Relaxed structures from a DFT study of an O vacancy near the interface of amorphous ZrO2 on amorphous SiO2

They can include metastable forms and reference structures, such as a clean host or a free molecule. Learned potentials proposed many of the starting structures, and made any amorphous part.

A periodic cell (O149Si35Zr40, charge +2), relaxed in r2SCAN:
224
Lattice="11 0 0 0 11 0 0 0 24.5741" pbc="T T T"
O 3.83 5.825 0.02
Zr 7.983 7.44 0.028
O 7.011 3.717 0.116
Si 7.992 2.415 0.191
Zr 3.285 10.782 0.232
O 0.8 8.666 0.506
O 1.125 3.33 0.563
O 7.047 1.286 0.941
Zr 4.306 7.565 0.901
O 9.304 2.856 1.07
Zr 10.573 4.731 1.13
O 6.197 8.145 1.152
Zr 10.777 10.32 1.234
O 1.536 0.311 1.294
O 9.011 8.758 1.339
O 8.672 5.945 1.459
Zr 7.283 10.154 1.456
O 3.964 0.898 1.875
O 3.417 9.3 1.879
O 9.084 0.187 2
Zr 2.23 2.182 2.067
O 0.604 5.971 2.315
O 4.18 3.376 2.488
O 3.417 6.741 2.541
Zr 5.674 1.987 2.711
O 5.838 10.826 2.934
O 0.239 1.699 3.031
O 7.39 3.053 2.996
O 0.167 9.149 2.97
Zr 9.275 1.965 3.124
Zr 7.825 5.048 3.133
O 9.794 4.221 3.223
Zr 1.63 7.702 3.262
O 7.53 9.15 3.277
O 1.728 3.679 3.445
Zr 9.316 8.279 3.395
Zr 3.714 10.502 3.519
O 5.897 5.483 3.639
Zr 3.872 5.034 3.676
O 2.586 1.095 3.965
O 8.195 0.635 4.388
Zr 0.338 5.07 4.383
O 8.293 6.657 4.352
O 10.889 7.171 4.49
O 2.702 8.851 4.548
O 5.399 1.728 4.674
O 2.159 6.057 4.695
Zr 6.704 10.123 4.861
Zr 1.132 2.068 5.014
O 9.966 2.415 5.245
O 9.197 9.112 5.334
O 4.694 10.228 5.26
O 3.865 3.888 5.403
O 7.549 4.415 5.508
O 6.147 8.195 5.471
O 0.269 0.221 5.636
Zr 6.513 6.219 5.723
O 4.456 6.317 5.652
O 1.235 3.923 5.898
Zr 9.204 0.417 6.119
O 10.131 5.359 6.111
Zr 4.139 8.409 6.173
Zr 9.79 7.383 6.321
Zr 4.473 2.185 6.388
Zr 8.996 3.691 6.626
O 2.417 1.587 6.698
Zr 2.761 5.183 6.655
O 7.301 10.693 6.75
O 8.006 6.813 7.18
O 0.473 8.138 7.203
Zr 0.902 10.191 7.186
O 8.417 1.863 7.294
O 2.795 9.651 7.487
O 3.246 7.011 7.62
O 4.873 0.559 7.658
O 5.929 2.857 7.712
O 9.898 10.381 7.823
O 5.122 8.767 7.94
O 3.427 3.679 8.031
O 1.236 5.577 8.089
O 0.063 3.039 8.184
O 5.839 5.713 8.18
Zr 6.796 0.971 8.311
Zr 1.887 2.265 8.599
O 8.815 4.299 8.593
O 1.009 0.422 8.807
Zr 1.667 7.487 8.855
Zr 7.8 6.061 9.113
Zr 4.027 10.346 9.071
Zr 10.837 4.665 9.325
O 9.801 6.572 9.33
Zr 4.838 7.274 9.265
Zr 5.106 3.963 9.394
O 3.355 1.305 9.722
O 6.123 10.401 9.682
O 8.438 1.069 9.801
O 3.264 8.483 9.829
O 0.464 8.964 9.801
Zr 10.228 10.816 9.825
O 3.802 5.721 10.048
O 6.736 7.566 10.066
O 5.97 2.18 10.24
O 6.889 4.598 10.323
O 1.407 3.544 10.455
O 1.08 6.293 10.561
Zr 7.973 2.859 10.741
O 9.105 9.296 10.75
O 9.838 3.713 11.031
Zr 7.163 9.389 11.024
Zr 10.469 7.642 11.061
O 3.982 3.641 11.261
O 10.851 0.918 11.351
O 4.051 10.548 11.406
Zr 4.156 1.689 11.629
Zr 2.551 5.098 11.62
O 8.91 6.605 11.926
Zr 0.284 2.688 12.027
O 4.77 8.047 12.012
O 7.239 10.741 12.435
Si 3.945 9.43 12.531
O 7.887 2.289 12.62
O 2.363 1.741 12.713
O 0.381 7.671 12.779
O 0.995 4.45 13.043
O 7.162 8.057 13.04
Si 6.961 1.104 13.222
O 5.419 1.517 13.16
O 2.511 9.202 13.187
O 3.326 5.774 13.325
Si 8.334 6.922 13.384
Si 5.606 8.067 13.474
O 5.034 9.553 13.797
Si 1.786 1.522 14.242
O 0.453 2.456 14.184
O 7.701 5.664 14.164
Si 10.985 7.416 14.32
O 9.364 7.69 14.37
O 1.218 0.039 14.477
O 5.329 6.92 14.509
O 9.646 4.014 14.615
Si 0.287 4.318 14.634
Si 1.876 9.582 14.646
Si 4.191 5.755 14.665
O 7.427 0.806 14.793
O 4.915 4.32 14.886
O 0.317 5.968 14.864
O 0.758 8.558 15.164
O 2.908 1.916 15.308
Si 8.386 4.731 15.315
O 3.071 9.656 15.705
O 7.251 3.707 15.91
Si 8.166 0.335 16.056
O 3.501 6.164 16.081
Si 5.653 3.762 16.227
O 0.857 3.994 16.16
O 9.682 0.602 16.306
O 8.911 5.638 16.54
O 5.121 2.274 16.613
Si 3.538 1.938 16.808
Si 3.509 9.991 17.206
O 7.537 10.498 17.195
O 0.755 1.613 17.329
O 5.11 9.873 17.28
Si 1.183 3.192 17.504
O 5.206 4.725 17.463
Si 4.269 6.063 17.515
O 3.26 0.545 17.56
O 2.799 3.119 17.653
Si 10.408 0.891 17.776
O 5.36 7.226 17.815
Si 8.997 5.826 18.132
O 2.751 8.974 18.178
Si 6.313 10.197 18.259
O 9.47 1.935 18.576
O 10.342 6.601 18.564
O 7.774 6.69 18.642
O 3.159 6.325 18.668
O 10.541 10.571 18.676
O 0.409 3.674 18.86
O 8.876 4.41 18.885
Si 6.414 7.37 19.038
O 6.708 8.953 19.176
O 6.202 0.451 19.253
Si 2.753 7.794 19.283
Si 9.904 3.293 19.383
O 1.299 7.676 19.9
Si 10.763 7.259 19.981
Si 9.988 10.217 20.186
O 9.931 8.618 20.301
O 3.777 8.299 20.438
O 8.514 10.817 20.388
O 5.891 6.797 20.453
Si 7.089 0.531 20.623
O 7.28 2.094 20.922
O 9.713 3.058 20.979
O 10.499 6.196 21.188
O 10.966 10.921 21.269
Si 4.747 7.442 21.415
Si 8.335 2.902 21.839
O 6.322 10.813 21.838
O 3.836 6.274 22.041
O 7.699 4.337 22.218
O 5.458 8.418 22.506
O 0.982 7.562 22.729
Si 0.417 0.314 22.768
O 0.946 1.859 22.803
Si 10.62 6.627 22.757
O 5.119 4.185 22.939
O 2.496 4.107 22.97
Si 6.117 9.8 23.064
O 1.716 10.28 23.131
O 8.498 2.083 23.246
Si 3.788 5.093 23.157
O 9.335 7.484 23.19
Si 6.605 4.623 23.39
Si 1.881 2.818 23.733
Si 1.597 8.667 23.697
O 6.664 6.159 23.819
O 10.723 5.426 23.854
O 7.464 9.483 23.93
O 10.376 10.965 23.923
O 3.183 8.584 24.034
O 5.176 10.485 24.2
O 3.018 1.861 24.384

A periodic cell (O149Si35Zr40), relaxed in r2SCAN:
224
Lattice="11 0 0 0 11 0 0 0 24.5741" pbc="T T T"
O 7.043 3.705 0.086
Zr 8.04 7.378 0.108
Si 8.013 2.396 0.208
Zr 3.282 10.78 0.243
O 1.208 3.291 0.55
O 0.756 8.702 0.499
O 7.046 1.277 0.938
Zr 4.325 7.585 0.901
O 9.319 2.831 1.099
Zr 10.622 4.669 1.189
O 6.238 8.033 1.21
O 1.579 0.308 1.277
Zr 10.778 10.358 1.286
O 9.034 8.756 1.381
O 8.716 5.894 1.511
Zr 7.262 10.117 1.478
O 3.97 0.892 1.89
O 3.372 9.262 1.939
O 9.049 0.171 2.018
Zr 2.24 2.159 2.102
O 0.641 5.947 2.327
O 4.184 3.378 2.516
O 3.452 6.7 2.504
Zr 5.68 1.974 2.735
O 0.229 1.605 3.001
O 7.399 3.042 3.011
O 0.208 9.161 2.982
O 5.844 10.809 2.954
Zr 9.28 1.938 3.156
Zr 7.874 5.03 3.216
O 9.829 4.183 3.261
Zr 1.687 7.711 3.264
O 7.531 9.124 3.3
Zr 9.347 8.292 3.422
O 1.669 3.613 3.452
Zr 3.733 10.483 3.553
Zr 3.939 5.05 3.72
O 5.943 5.485 3.693
O 2.582 1.064 3.979
O 8.202 0.62 4.407
Zr 0.378 5.074 4.401
O 8.354 6.666 4.377
O 10.939 7.183 4.489
O 2.732 8.822 4.576
O 5.379 1.719 4.679
O 2.205 6.045 4.671
Zr 6.725 10.097 4.897
Zr 1.149 2.053 5.053
O 10.004 2.382 5.254
O 9.227 9.126 5.337
O 4.723 10.199 5.277
O 3.866 3.881 5.404
O 7.631 4.422 5.525
O 6.185 8.171 5.53
O 0.297 0.198 5.659
O 4.482 6.298 5.682
Zr 6.539 6.203 5.794
O 1.256 3.93 5.899
Zr 9.225 0.393 6.141
O 10.18 5.367 6.12
Zr 4.167 8.393 6.247
Zr 9.839 7.381 6.318
Zr 4.472 2.188 6.421
O 2.422 1.621 6.713
Zr 9.079 3.669 6.67
Zr 2.779 5.189 6.695
O 7.321 10.671 6.771
O 8.069 6.802 7.164
O 0.503 8.11 7.224
Zr 0.935 10.159 7.209
O 8.408 1.86 7.261
O 2.85 9.705 7.448
O 4.895 0.558 7.646
O 3.211 7.034 7.607
O 5.937 2.885 7.69
O 9.902 10.346 7.817
O 3.437 3.691 8.039
O 5.135 8.749 8.008
O 1.265 5.548 8.126
O 0.062 3.049 8.157
O 5.851 5.766 8.19
Zr 6.795 0.98 8.339
O 8.832 4.249 8.622
Zr 1.868 2.259 8.657
O 1.02 0.408 8.785
Zr 1.685 7.449 8.919
Zr 7.824 6.059 9.082
Zr 4.031 10.37 9.107
Zr 5.133 4.003 9.372
Zr 10.869 4.654 9.379
O 9.83 6.535 9.398
Zr 4.921 7.38 9.461
O 8.467 1.116 9.748
O 3.405 1.322 9.679
O 6.088 10.451 9.723
O 3.216 8.52 9.807
O 0.451 8.941 9.789
Zr 10.172 10.775 9.82
O 6.955 7.624 9.935
O 3.81 5.791 10.067
O 6.013 2.221 10.184
O 6.894 4.65 10.327
O 1.431 3.563 10.447
O 1.108 6.276 10.634
Zr 8.021 2.922 10.689
O 9.103 9.291 10.818
O 9.869 3.772 11.053
Zr 10.453 7.666 11.098
Zr 7.083 9.377 11.144
O 10.91 0.965 11.178
O 4.032 3.667 11.202
O 5.158 8.345 11.502
O 3.908 10.592 11.481
Zr 4.226 1.685 11.601
Zr 2.644 5.109 11.639
Zr 0.268 2.646 12.07
O 8.941 6.687 12.073
O 7.335 10.968 12.237
Si 4.245 9.328 12.434
O 2.389 1.891 12.551
O 7.962 2.459 12.59
O 0.427 7.767 12.802
O 5.507 1.67 13.093
Si 7.062 1.238 13.182
O 1.025 4.36 13.215
O 3.548 5.995 13.185
O 7.355 8.34 13.229
O 3.01 8.701 13.274
Si 8.405 7.098 13.516
O 5.272 9.838 13.624
O 0.3 1.862 13.932
Si 1.837 1.405 14.026
O 1.981 10.837 14.213
O 7.682 5.897 14.316
Si 0.11 7.564 14.364
Si 6.279 8.836 14.423
O 9.626 4.217 14.498
O 9.502 7.774 14.515
Si 4.398 6.168 14.551
O 5.444 7.438 14.604
Si 2.352 9.345 14.62
O 7.509 0.843 14.685
Si 0.235 4.563 14.659
O 5.09 4.709 14.787
O 0.464 6.125 14.974
O 2.756 2.129 15.119
O 1.01 8.636 15.155
Si 8.356 4.818 15.328
Si 7.542 10.649 15.763
O 7.202 3.819 15.908
O 3.549 6.415 15.934
O 3.405 9.323 15.851
O 0.64 3.801 16.023
Si 5.587 3.954 16.138
O 4.918 2.506 16.437
O 9.027 10.739 16.475
Si 3.392 2.002 16.594
O 8.965 5.59 16.611
O 6.504 0.024 16.945
O 0.193 1.327 16.986
O 3.235 0.52 17.183
Si 0.822 2.828 17.292
Si 3.339 9.937 17.344
O 5.05 4.839 17.408
Si 4.303 6.29 17.371
O 5.554 7.309 17.55
Si 9.893 0.542 17.605
O 2.42 2.848 17.579
Si 8.918 5.68 18.213
O 4.668 9.671 18.189
O 2.248 9.158 18.252
Si 6.119 10.314 18.326
O 9.036 1.69 18.407
O 3.255 6.657 18.542
O 0.089 3.319 18.655
O 10.266 6.4 18.712
O 7.085 9.067 18.699
O 7.728 6.562 18.765
Si 6.508 7.553 18.835
O 10.32 10.498 18.768
O 8.658 4.229 18.86
Si 9.603 2.989 19.22
Si 2.585 7.946 19.294
O 6.117 0.374 19.513
O 1.228 7.477 19.95
Si 10.681 7.141 20.079
O 5.803 7.263 20.257
Si 9.885 10.137 20.289
O 9.887 8.525 20.399
O 3.526 8.449 20.534
O 8.425 10.71 20.68
Si 7.013 0.469 20.838
O 9.603 2.805 20.843
O 7.154 2.045 21.083
O 10.457 6.111 21.317
Si 4.644 7.585 21.333
O 10.925 10.856 21.315
Si 8.329 2.827 21.851
O 3.913 6.247 21.875
O 6.203 10.836 22.076
O 7.786 4.306 22.201
O 5.35 8.415 22.554
Si 0.412 0.322 22.78
O 0.971 1.863 22.781
O 1.037 7.508 22.776
O 2.569 4.101 22.948
O 5.184 4.21 22.885
Si 10.662 6.592 22.852
Si 3.851 5.125 23.058
O 1.706 10.282 23.127
Si 6.089 9.711 23.203
O 8.56 2.061 23.276
O 9.425 7.494 23.308
Si 6.674 4.618 23.354
Si 1.95 2.799 23.702
Si 1.579 8.682 23.711
O 6.766 6.153 23.762
O 10.766 5.381 23.929
O 10.4 0.022 23.977
O 7.487 9.38 23.955
O 3.161 8.63 24.069
O 3.092 1.802 24.286
O 3.887 5.911 24.467
O 5.251 10.295 24.483

A periodic cell (O149Si35Zr40, charge +2), relaxed in r2SCAN:
224
Lattice="11 0 0 0 11 0 0 0 24.5741" pbc="T T T"
O 7.043 3.738 0.034
Si 7.993 2.414 0.163
Zr 3.314 10.795 0.244
O 0.803 8.704 0.451
O 1.205 3.335 0.55
O 7.041 1.298 0.916
Zr 4.329 7.575 0.919
O 9.31 2.855 1.037
Zr 10.611 4.708 1.114
O 6.237 8.067 1.13
Zr 10.791 10.349 1.224
O 1.572 0.322 1.257
O 9.039 8.767 1.306
O 8.707 5.92 1.412
Zr 7.27 10.138 1.428
O 3.975 0.89 1.887
O 3.398 9.281 1.909
O 9.07 0.182 1.962
Zr 2.25 2.18 2.08
O 0.61 5.966 2.294
O 4.177 3.366 2.505
O 3.429 6.706 2.525
Zr 5.679 1.972 2.73
O 0.189 9.153 2.929
O 5.849 10.81 2.925
O 0.235 1.676 2.984
O 7.391 3.053 2.974
Zr 9.27 1.951 3.098
Zr 7.846 5.044 3.093
O 9.799 4.208 3.195
Zr 1.659 7.708 3.246
O 7.526 9.116 3.228
Zr 9.332 8.278 3.345
O 1.717 3.662 3.451
Zr 3.72 10.492 3.539
Zr 3.861 5.018 3.717
O 5.905 5.457 3.66
O 2.575 1.082 3.965
O 8.179 0.621 4.349
O 8.313 6.644 4.29
Zr 0.334 5.08 4.362
O 10.908 7.197 4.462
O 2.681 8.843 4.558
O 5.351 1.715 4.673
O 2.151 6.05 4.681
Zr 6.723 10.064 4.846
Zr 1.118 2.062 5.009
O 9.965 2.391 5.212
O 4.719 10.167 5.238
O 9.179 9.115 5.275
O 3.81 3.876 5.43
O 7.578 4.397 5.522
O 6.158 8.15 5.479
O 0.258 0.205 5.584
Zr 6.493 6.179 5.674
O 4.434 6.284 5.673
O 1.18 3.922 5.903
Zr 9.19 0.416 6.086
O 10.13 5.377 6.058
Zr 4.119 8.367 6.2
Zr 9.783 7.389 6.259
Zr 4.425 2.162 6.396
Zr 9.045 3.669 6.622
O 2.369 1.582 6.696
Zr 2.689 5.174 6.708
O 7.307 10.646 6.731
O 8.036 6.757 7.122
Zr 0.921 10.143 7.107
O 8.353 1.86 7.225
O 0.387 8.11 7.313
O 2.829 9.696 7.357
O 4.876 0.507 7.599
O 3.094 7.017 7.609
O 5.864 2.825 7.718
O 9.903 10.377 7.753
O 3.333 3.674 8.045
O 5.073 8.712 7.971
O 0.008 2.978 8.233
O 1.111 5.532 8.188
O 5.71 5.684 8.192
Zr 6.767 0.907 8.304
Zr 1.81 2.199 8.623
O 8.82 4.243 8.587
O 1.048 0.284 8.777
Zr 7.675 5.965 8.994
Zr 1.574 7.396 9.01
Zr 3.982 10.339 9.027
Zr 5.043 3.918 9.36
Zr 4.813 7.297 9.366
Zr 10.768 4.598 9.471
O 3.402 1.327 9.628
O 8.431 1.107 9.725
O 6.047 10.402 9.746
Zr 10.123 10.771 9.747
O 3.118 8.507 9.783
O 9.529 6.368 9.851
O 6.862 7.535 9.876
O 0.314 8.837 9.98
O 3.643 5.76 10.052
O 5.958 2.142 10.222
O 6.827 4.558 10.299
O 1.337 3.481 10.504
O 8.924 9.294 10.538
Zr 7.95 2.852 10.701
O 0.952 6.239 10.715
O 9.793 3.658 11.126
O 10.862 0.866 11.198
O 3.982 3.599 11.181
Zr 10.158 7.752 11.183
Zr 7.006 9.229 11.165
O 3.809 10.526 11.334
O 5.06 8.166 11.369
Zr 4.221 1.624 11.533
Zr 2.482 4.992 11.551
Zr 0.209 2.523 12.132
Si 4.081 9.181 12.149
O 7.42 10.719 12.416
O 2.379 1.818 12.53
O 7.903 2.299 12.602
O 8.108 7.909 12.675
O 0.03 7.805 12.947
O 2.827 8.578 13.008
O 5.466 1.417 13.09
Si 7.029 1.065 13.165
O 0.912 4.27 13.247
O 3.209 5.678 13.263
O 5.135 9.595 13.381
Si 1.92 1.362 14.03
O 0.356 1.695 14
O 5.115 7.073 14.29
Si 8.089 7.701 14.279
O 2.219 10.794 14.28
Si 2.398 9.24 14.411
O 9.611 4.148 14.51
Si 4.144 5.784 14.53
Si 10.976 7.645 14.534
Si 5.364 8.6 14.612
Si 0.207 4.561 14.69
O 7.812 6.14 14.663
O 7.449 0.801 14.777
O 5.013 4.439 14.76
O 0.28 6.149 14.998
O 9.49 8.156 15.008
O 6.928 8.678 15.047
O 2.853 2.151 15.076
O 1.18 8.561 15.174
Si 8.447 4.844 15.406
O 3.826 9.11 15.474
O 7.268 3.814 15.878
Si 8.235 0.3 15.998
O 3.451 6.146 15.971
Si 5.663 3.824 16.115
O 0.771 3.87 16.062
O 9.772 0.454 16.241
O 5.117 2.314 16.411
Si 3.538 1.942 16.515
O 9.25 5.312 16.716
O 3.284 0.39 16.943
Si 3.738 9.87 17.035
O 0.778 1.497 17.318
O 5.295 9.906 17.305
O 7.612 10.8 17.326
Si 1.171 3.084 17.413
O 5.139 4.723 17.377
Si 4.203 6.05 17.411
O 2.794 2.984 17.526
Si 10.399 0.817 17.742
O 5.258 7.27 17.697
O 2.822 8.948 17.944
Si 9.005 5.728 18.236
O 7.565 6.388 18.335
Si 6.481 10.206 18.323
O 9.482 1.938 18.479
O 3.09 6.321 18.559
O 10.17 6.741 18.658
O 10.478 10.542 18.712
O 0.443 3.615 18.781
Si 6.406 7.313 18.865
O 6.963 8.831 18.968
Si 2.742 7.816 19.14
O 8.949 4.42 19.159
O 6.14 0.3 19.428
Si 9.971 3.215 19.393
O 1.275 7.8 19.727
Si 10.771 7.33 20.028
O 5.891 6.846 20.319
O 3.78 8.318 20.281
Si 9.987 10.251 20.257
O 9.968 8.663 20.47
O 8.49 10.797 20.477
Si 7.084 0.541 20.738
O 7.316 2.116 20.887
O 9.822 2.874 20.977
O 10.634 6.205 21.189
O 10.997 0.01 21.26
Si 4.753 7.487 21.298
Si 8.416 2.86 21.817
O 3.864 6.315 21.948
O 6.324 10.944 22.012
O 7.839 4.325 22.162
O 5.447 8.497 22.364
O 1.094 7.567 22.701
Si 0.474 0.366 22.764
O 1.025 1.9 22.792
O 5.212 4.247 22.799
Si 10.738 6.622 22.767
O 2.595 4.127 22.956
Si 3.878 5.136 23.079
Si 6.131 9.781 23.101
O 1.763 10.31 23.095
O 8.509 2.041 23.226
O 9.457 7.477 23.2
Si 6.701 4.645 23.289
Si 1.976 2.84 23.725
O 6.778 6.19 23.666
Si 1.643 8.704 23.674
O 10.833 5.408 23.841
O 10.427 0.018 23.911
O 7.505 9.419 23.886
O 3.223 8.624 24.038
O 3.106 1.856 24.35
O 5.257 10.37 24.346
O 3.954 5.873 24.51
Zr 8.056 7.424 24.567

A periodic cell (O149Si35Zr40, charge +1, net moment 1 μB), relaxed in r2SCAN:
224
Lattice="11 0 0 0 11 0 0 0 24.5741" pbc="T T T"
O 3.826 5.825 0.022
Zr 7.98 7.437 0.029
O 7.015 3.71 0.126
Si 7.995 2.406 0.189
Zr 3.28 10.778 0.233
O 0.787 8.665 0.502
O 1.122 3.324 0.568
O 7.048 1.28 0.943
Zr 4.304 7.565 0.9
O 9.305 2.848 1.072
Zr 10.569 4.731 1.129
O 6.195 8.138 1.162
Zr 10.772 10.319 1.235
O 1.535 0.305 1.302
O 9.006 8.756 1.342
O 8.673 5.942 1.468
Zr 7.278 10.149 1.456
O 3.962 0.895 1.879
O 3.412 9.296 1.886
O 9.08 0.183 2.007
Zr 2.227 2.176 2.072
O 0.606 5.966 2.313
O 4.182 3.375 2.492
O 3.42 6.739 2.541
Zr 5.674 1.984 2.715
O 5.838 10.824 2.937
O 0.239 1.692 3.037
O 7.391 3.05 3.003
O 0.168 9.146 2.971
Zr 9.276 1.962 3.129
Zr 7.826 5.047 3.146
O 9.796 4.217 3.226
Zr 1.634 7.702 3.267
O 7.531 9.152 3.283
O 1.729 3.673 3.448
Zr 9.317 8.28 3.402
Zr 3.714 10.499 3.524
O 5.899 5.485 3.642
Zr 3.879 5.034 3.683
O 2.584 1.09 3.969
O 8.198 0.634 4.396
Zr 0.343 5.069 4.382
O 8.297 6.659 4.36
O 10.894 7.17 4.489
O 2.703 8.849 4.552
O 5.398 1.727 4.676
O 2.166 6.057 4.694
Zr 6.705 10.125 4.868
Zr 1.135 2.066 5.026
O 9.97 2.409 5.251
O 9.203 9.11 5.339
O 4.696 10.226 5.264
O 3.868 3.887 5.404
O 7.551 4.419 5.509
O 6.152 8.195 5.476
O 0.273 0.218 5.648
Zr 6.521 6.222 5.745
O 4.464 6.315 5.665
O 1.238 3.925 5.896
Zr 9.207 0.416 6.132
O 10.133 5.357 6.103
Zr 4.144 8.409 6.189
Zr 9.793 7.377 6.329
Zr 4.477 2.187 6.398
Zr 8.999 3.69 6.632
O 2.422 1.595 6.703
Zr 2.765 5.181 6.665
O 7.301 10.697 6.756
O 8.011 6.822 7.192
O 0.481 8.129 7.203
Zr 0.904 10.181 7.197
O 8.425 1.861 7.31
O 2.802 9.659 7.488
O 3.246 7.01 7.625
O 4.877 0.562 7.663
O 5.936 2.861 7.712
O 9.896 10.37 7.828
O 5.126 8.762 7.945
O 3.434 3.679 8.035
O 1.239 5.569 8.085
O 0.066 3.037 8.175
O 5.852 5.721 8.196
Zr 6.796 0.976 8.328
Zr 1.891 2.262 8.616
O 8.827 4.324 8.571
O 1.007 0.422 8.806
Zr 1.67 7.476 8.864
Zr 7.809 6.067 9.143
Zr 4.029 10.354 9.087
Zr 10.835 4.656 9.325
O 9.817 6.578 9.32
Zr 4.85 7.283 9.29
Zr 5.115 3.967 9.406
O 3.357 1.301 9.73
O 6.112 10.405 9.688
O 8.432 1.044 9.823
O 3.263 8.486 9.831
O 0.467 8.96 9.794
Zr 10.226 10.81 9.834
O 3.812 5.722 10.052
O 6.747 7.583 10.071
O 5.972 2.177 10.234
O 6.903 4.59 10.334
O 1.404 3.536 10.45
O 1.084 6.282 10.556
Zr 7.95 2.824 10.804
O 9.116 9.299 10.778
O 9.827 3.69 11.017
Zr 10.47 7.64 11.063
Zr 7.169 9.421 11.056
O 10.87 0.909 11.344
O 3.988 3.638 11.26
O 4.045 10.549 11.417
Zr 2.55 5.088 11.628
Zr 4.161 1.684 11.666
O 8.903 6.586 11.892
Zr 0.276 2.683 12.033
O 4.787 8.053 12.006
O 7.217 10.767 12.443
Si 3.952 9.424 12.538
O 2.359 1.751 12.718
O 7.867 2.282 12.663
O 0.402 7.642 12.765
O 0.999 4.44 13.032
O 7.174 8.048 13.026
O 5.418 1.52 13.173
O 2.522 9.179 13.192
Si 6.967 1.09 13.345
O 3.323 5.787 13.315
Si 8.337 6.897 13.361
Si 5.623 8.066 13.476
O 5.043 9.548 13.798
O 7.682 5.652 14.136
Si 1.772 1.518 14.247
O 0.437 2.45 14.17
Si 0.007 7.393 14.311
O 9.386 7.628 14.341
O 1.225 0.027 14.446
O 5.329 6.916 14.501
O 9.639 4.046 14.576
Si 0.281 4.311 14.636
Si 1.88 9.576 14.649
Si 4.178 5.762 14.666
O 7.415 0.831 14.875
O 4.879 4.321 14.887
O 0.371 5.957 14.863
O 0.761 8.546 15.15
O 2.882 1.92 15.316
Si 8.369 4.729 15.302
O 3.071 9.652 15.708
Si 8.289 10.782 15.773
O 7.217 3.749 15.905
O 3.479 6.188 16.072
O 9.694 0.455 16.231
Si 5.629 3.765 16.231
O 0.827 3.97 16.157
O 8.918 5.632 16.524
O 5.079 2.295 16.629
Si 3.508 1.942 16.823
O 5.133 9.9 17.25
Si 3.536 9.997 17.204
O 7.612 10.484 17.213
O 0.683 1.584 17.31
Si 1.121 3.142 17.5
O 5.171 4.74 17.46
Si 4.24 6.077 17.511
O 3.241 0.541 17.562
Si 10.295 0.846 17.676
O 2.738 3.098 17.671
O 5.32 7.248 17.807
Si 8.962 5.822 18.119
O 2.777 8.981 18.181
Si 6.378 10.223 18.196
O 9.391 1.921 18.501
O 10.301 6.603 18.568
O 7.733 6.694 18.598
O 3.132 6.332 18.669
O 10.491 10.588 18.681
O 0.342 3.651 18.841
O 8.825 4.413 18.883
Si 6.391 7.402 19.016
O 6.192 0.447 19.237
O 6.674 8.973 19.174
Si 9.831 3.248 19.327
Si 2.733 7.803 19.281
O 1.266 7.699 19.874
Si 10.731 7.275 19.971
Si 9.958 10.234 20.177
O 9.9 8.628 20.31
O 5.875 6.811 20.435
O 8.495 10.836 20.45
O 3.735 8.29 20.467
Si 7.046 0.52 20.612
O 9.655 3.007 20.934
O 7.2 2.082 20.959
O 10.491 6.208 21.186
O 10.956 10.908 21.273
Si 4.735 7.435 21.408
Si 8.3 2.877 21.824
O 6.275 10.79 21.831
O 3.842 6.252 22.04
O 7.694 4.324 22.223
O 5.441 8.393 22.525
O 0.986 7.557 22.73
Si 0.405 0.311 22.761
O 0.938 1.857 22.806
Si 10.62 6.626 22.753
O 2.494 4.1 22.979
O 5.116 4.17 22.962
Si 6.103 9.785 23.061
O 1.709 10.282 23.137
O 8.494 2.075 23.245
Si 3.789 5.085 23.162
O 9.341 7.483 23.205
Si 6.606 4.611 23.396
Si 1.874 2.811 23.736
Si 1.589 8.669 23.695
O 6.668 6.147 23.828
O 10.724 5.424 23.853
O 7.454 9.472 23.928
O 10.374 10.97 23.931
O 3.173 8.586 24.042
O 5.173 10.465 24.217
O 3.012 1.854 24.386
